Relaxed structures from a DFT study of TiCl2 adsorbed on Si/Ti-terminated Ti5Si3(0001)

They can include metastable forms and reference structures, such as a clean host or a free molecule. Learned potentials proposed many of the starting structures, and made any amorphous part.

A slab (Cl2Si36Ti55, net moment 4.3 μB), relaxed in rev-vdW-DF2 with the first 48 atoms held:
93
Lattice="12.894 0 0 -6.447 11.1665 0 0 0 25" pbc="T T F"
Si 6.447 0.807 6
Si 2.525 1.458 6
Si 10.369 1.458 6
Ti 0 1.858 6
Ti 4.838 2.793 6
Ti 8.056 2.793 6
Si 0 4.529 6
Si 3.922 5.18 6
Si 8.972 5.18 6
Ti 6.447 5.58 6
Ti -1.609 6.515 6
Ti 1.609 6.515 6
Si 6.447 8.251 6
Si -2.525 8.902 6
Si 2.525 8.902 6
Ti 0 9.303 6
Ti -4.838 10.237 6
Ti 4.838 10.237 6
Ti 4.298 0 7.276
Ti 8.596 0 7.276
Ti -2.149 3.722 7.276
Ti 2.149 3.722 7.276
Ti -4.298 7.444 7.276
Ti 4.298 7.444 7.276
Ti 1.609 0.929 8.552
Ti 11.285 0.929 8.552
Ti 6.447 1.864 8.552
Si 3.922 2.264 8.552
Si 8.972 2.264 8.552
Si 0 2.915 8.552
Ti 4.838 4.651 8.552
Ti 8.056 4.651 8.552
Ti 0 5.586 8.552
Si -2.525 5.987 8.552
Si 2.525 5.987 8.552
Si 6.447 6.637 8.552
Ti -1.609 8.373 8.552
Ti 1.609 8.373 8.552
Ti 6.447 9.308 8.552
Si -3.922 9.709 8.552
Si 3.922 9.709 8.552
Si 0 10.36 8.552
Ti 4.298 0 9.829
Ti 8.596 0 9.829
Ti -2.149 3.722 9.829
Ti 2.149 3.722 9.829
Ti -4.298 7.444 9.829
Ti 4.298 7.444 9.829
Si 2.555 1.479 11.091
Si 10.348 1.488 11.08
Ti 0.003 1.828 11.077
Ti 4.864 2.82 11.076
Ti 8.028 2.806 11.086
Si -0.002 4.49 11.092
Si 3.89 5.204 11.099
Si 8.998 5.194 11.091
Ti 6.446 5.559 11.072
Ti -1.588 6.522 11.071
Ti 1.575 6.514 11.07
Si 6.45 8.223 11.093
Si -2.555 8.912 11.083
Si 2.553 8.893 11.133
Ti -0.003 9.251 11.05
Ti -4.86 10.255 11.085
Ti 4.868 10.259 11.085
Si 6.434 0.77 11.166
Ti 2.174 11.149 12.411
Ti -2.14 3.726 12.533
Ti 2.149 3.724 12.536
Ti -4.292 7.447 12.539
Ti 4.315 7.455 12.538
Ti -2.193 11.158 12.523
Ti -1.602 8.343 13.444
Ti 1.624 0.928 13.471
Ti 11.274 0.944 13.477
Ti 4.852 4.642 13.466
Ti 8.027 4.632 13.451
Ti 0.005 5.591 13.463
Ti 6.463 9.296 13.472
Si -0.004 10.325 13.508
Si 8.985 2.252 13.635
Si 2.514 5.998 13.648
Ti 6.446 1.807 13.706
Si 3.944 2.275 13.66
Si 0.005 2.884 13.665
Si -2.504 5.99 13.663
Si 6.455 6.603 13.67
Ti 1.651 8.396 13.684
Si -3.95 9.716 13.694
Si 3.984 9.752 13.654
Ti 2.008 11.091 14.994
Cl 6.81 1.322 16.092
Cl 1.916 8.933 16.078

A slab (Cl2Si36Ti55, net moment 2.8 μB), relaxed in rev-vdW-DF2 with the first 48 atoms held:
93
Lattice="12.894 0 0 -6.447 11.1665 0 0 0 25" pbc="T T F"
Si 6.447 0.807 6
Si 2.525 1.458 6
Si 10.369 1.458 6
Ti 0 1.858 6
Ti 4.838 2.793 6
Ti 8.056 2.793 6
Si 0 4.529 6
Si 3.922 5.18 6
Si 8.972 5.18 6
Ti 6.447 5.58 6
Ti -1.609 6.515 6
Ti 1.609 6.515 6
Si 6.447 8.251 6
Si -2.525 8.902 6
Si 2.525 8.902 6
Ti 0 9.303 6
Ti -4.838 10.237 6
Ti 4.838 10.237 6
Ti 4.298 0 7.276
Ti 8.596 0 7.276
Ti -2.149 3.722 7.276
Ti 2.149 3.722 7.276
Ti -4.298 7.444 7.276
Ti 4.298 7.444 7.276
Ti 1.609 0.929 8.552
Ti 11.285 0.929 8.552
Ti 6.447 1.864 8.552
Si 3.922 2.264 8.552
Si 8.972 2.264 8.552
Si 0 2.915 8.552
Ti 4.838 4.651 8.552
Ti 8.056 4.651 8.552
Ti 0 5.586 8.552
Si -2.525 5.987 8.552
Si 2.525 5.987 8.552
Si 6.447 6.637 8.552
Ti -1.609 8.373 8.552
Ti 1.609 8.373 8.552
Ti 6.447 9.308 8.552
Si -3.922 9.709 8.552
Si 3.922 9.709 8.552
Si 0 10.36 8.552
Ti 4.298 0 9.829
Ti 8.596 0 9.829
Ti -2.149 3.722 9.829
Ti 2.149 3.722 9.829
Ti -4.298 7.444 9.829
Ti 4.298 7.444 9.829
Si 6.443 0.771 11.091
Si 2.557 1.478 11.093
Si 10.345 1.479 11.084
Ti 0.004 1.836 11.069
Ti 4.865 2.806 11.077
Ti 8.029 2.804 11.083
Si 0.001 4.498 11.093
Si 3.885 5.184 11.082
Si 8.998 5.191 11.094
Ti 6.443 5.544 11.084
Ti -1.59 6.528 11.07
Ti 1.585 6.534 11.084
Si 6.469 8.232 11.13
Si -2.563 8.919 11.101
Ti -0.01 9.266 11.075
Ti -4.856 10.268 11.068
Ti 4.881 10.265 11.05
Si 2.551 8.932 11.168
Ti 4.327 7.433 12.411
Ti 4.295 0.001 12.537
Ti 8.578 0.043 12.523
Ti 2.15 3.71 12.533
Ti 10.744 3.715 12.539
Ti 8.592 7.424 12.538
Ti 11.318 0.936 13.445
Ti 1.599 0.919 13.462
Ti 6.454 1.855 13.473
Ti 8.071 4.642 13.472
Ti 4.821 4.651 13.479
Ti 0.002 5.623 13.451
Ti -1.593 8.365 13.466
Si 3.946 9.729 13.508
Si 2.543 5.98 13.63
Si -3.938 9.712 13.646
Si 3.951 2.274 13.668
Si 8.952 2.284 13.694
Si 0.006 2.898 13.662
Si -2.493 5.997 13.667
Si 6.439 6.562 13.658
Ti 1.652 8.401 13.701
Ti 6.446 9.267 13.676
Si 0 10.337 13.661
Ti 4.289 7.615 14.997
Cl 2.251 8.317 16.091
Cl 6.121 8.752 16.073

A slab (Cl2Si36Ti55, net moment 4.6 μB), relaxed in rev-vdW-DF2 with the first 48 atoms held:
93
Lattice="12.894 0 0 -6.447 11.1665 0 0 0 25" pbc="T T F"
Si 6.447 0.807 6
Si 2.525 1.458 6
Si 10.369 1.458 6
Ti 0 1.858 6
Ti 4.838 2.793 6
Ti 8.056 2.793 6
Si 0 4.529 6
Si 3.922 5.18 6
Si 8.972 5.18 6
Ti 6.447 5.58 6
Ti -1.609 6.515 6
Ti 1.609 6.515 6
Si 6.447 8.251 6
Si -2.525 8.902 6
Si 2.525 8.902 6
Ti 0 9.303 6
Ti -4.838 10.237 6
Ti 4.838 10.237 6
Ti 4.298 0 7.276
Ti 8.596 0 7.276
Ti -2.149 3.722 7.276
Ti 2.149 3.722 7.276
Ti -4.298 7.444 7.276
Ti 4.298 7.444 7.276
Ti 1.609 0.929 8.552
Ti 11.285 0.929 8.552
Ti 6.447 1.864 8.552
Si 3.922 2.264 8.552
Si 8.972 2.264 8.552
Si 0 2.915 8.552
Ti 4.838 4.651 8.552
Ti 8.056 4.651 8.552
Ti 0 5.586 8.552
Si -2.525 5.987 8.552
Si 2.525 5.987 8.552
Si 6.447 6.637 8.552
Ti -1.609 8.373 8.552
Ti 1.609 8.373 8.552
Ti 6.447 9.308 8.552
Si -3.922 9.709 8.552
Si 3.922 9.709 8.552
Si 0 10.36 8.552
Ti 4.298 0 9.829
Ti 8.596 0 9.829
Ti -2.149 3.722 9.829
Ti 2.149 3.722 9.829
Ti -4.298 7.444 9.829
Ti 4.298 7.444 9.829
Si 6.444 0.781 11.093
Si 2.538 1.441 11.08
Si 10.341 1.468 11.11
Ti -0.006 1.82 11.053
Ti 4.845 2.799 11.118
Ti 8.028 2.81 11.087
Si 3.906 5.203 11.076
Si 9.004 5.195 11.091
Ti 6.453 5.541 11.086
Ti 1.585 6.534 11.08
Ti -1.589 6.552 11.074
Si 6.447 8.213 11.108
Si -2.575 8.94 11.136
Si 2.57 8.929 11.125
Ti -0.002 9.282 11.066
Ti -4.881 10.243 11.05
Ti 4.875 10.254 11.055
Si -0.019 4.5 11.177
Ti 2.187 3.692 12.379
Ti 8.576 0.037 12.538
Ti 4.309 0.072 12.548
Ti 10.694 3.705 12.531
Ti 4.333 7.414 12.524
Ti 8.577 7.405 12.534
Ti 1.61 0.934 13.522
Ti 11.282 0.901 13.513
Ti 6.442 1.885 13.475
Si 0.005 2.916 13.504
Ti 4.835 4.638 13.474
Ti 8.071 4.65 13.484
Ti -1.568 8.343 13.473
Ti 1.54 8.343 13.453
Ti 6.444 9.292 13.51
Si -3.867 9.681 13.522
Si 3.868 9.672 13.537
Si 2.537 5.973 13.616
Si 8.941 2.272 13.715
Ti 0.009 5.545 13.719
Si -2.502 5.989 13.666
Si 6.446 6.598 13.703
Si -0.008 10.34 13.662
Si 3.909 2.281 13.829
Ti 2.021 3.787 14.918
Cl 6.446 11.135 15.192
Cl 0.338 4.993 16.14
